Relaxed point defects in Mg2SeS (P-6m2)

Each is one defect in a periodic cell, named by the atoms that it adds and removes. Nearby atoms may have rearranged, and its site needn't be the most stable one. Unless it was free, the lattice is the bulk crystal's, which may come from another functional.

Li in place of one Mg atom (LiMg23S12Se12, charge +1), loosely relaxed in r2SCAN:
48
Lattice="7.4921 0 -6.2897 -3.7461 6.4884 -6.2897 3.7461 6.4884 6.2897" pbc="T T T"
Li 3.708 6.279 -11.133
S 2.696 7.805 -9.47
S 4.842 7.829 -9.447
Mg 5.637 3.211 -7.925
Mg 5.503 9.85 -7.851
Mg 3.768 6.233 -7.808
Mg -0.214 6.328 -7.811
Se 1.896 5.354 -6.334
Se 5.674 5.437 -6.314
Se 0.01 8.568 -6.314
Se 3.814 2.122 -6.187
Se 3.725 8.664 -6.184
Mg 0.128 6.352 -4.779
Mg 1.907 3.207 -4.68
Mg 5.738 3.345 -4.746
Mg 3.764 6.483 -4.66
Mg 7.506 6.573 -4.654
Mg 1.828 9.704 -4.666
Mg 5.621 9.745 -4.66
S 3.785 4.277 -3.157
S -0.002 4.387 -3.172
S 7.482 4.488 -3.165
S 1.799 7.536 -3.142
S 5.594 7.582 -3.124
S 7.489 10.706 -3.088
S -0.05 10.758 -3.147
S 3.744 10.857 -3.127
Mg 1.903 3.23 -1.629
Mg 5.705 3.314 -1.584
Mg 3.758 6.492 -1.613
Mg 7.5 6.534 -1.619
Mg 1.845 9.73 -1.597
Mg 5.652 9.658 -1.605
Mg 0.183 6.367 -1.518
Se 0.032 2.217 -0.127
Se -0.045 8.623 -0.081
Se 1.938 5.406 0.02
Se 5.571 5.386 -0.02
Se 9.317 5.42 0.017
Se 3.751 8.648 0.008
Se 1.83 11.847 0.054
Mg 7.34 6.347 1.511
Mg 1.793 3.325 1.555
Mg 3.751 6.486 1.646
Mg 1.839 9.712 1.62
S 5.681 7.527 3.138
S 1.893 7.575 3.125
Mg 3.711 6.478 4.74
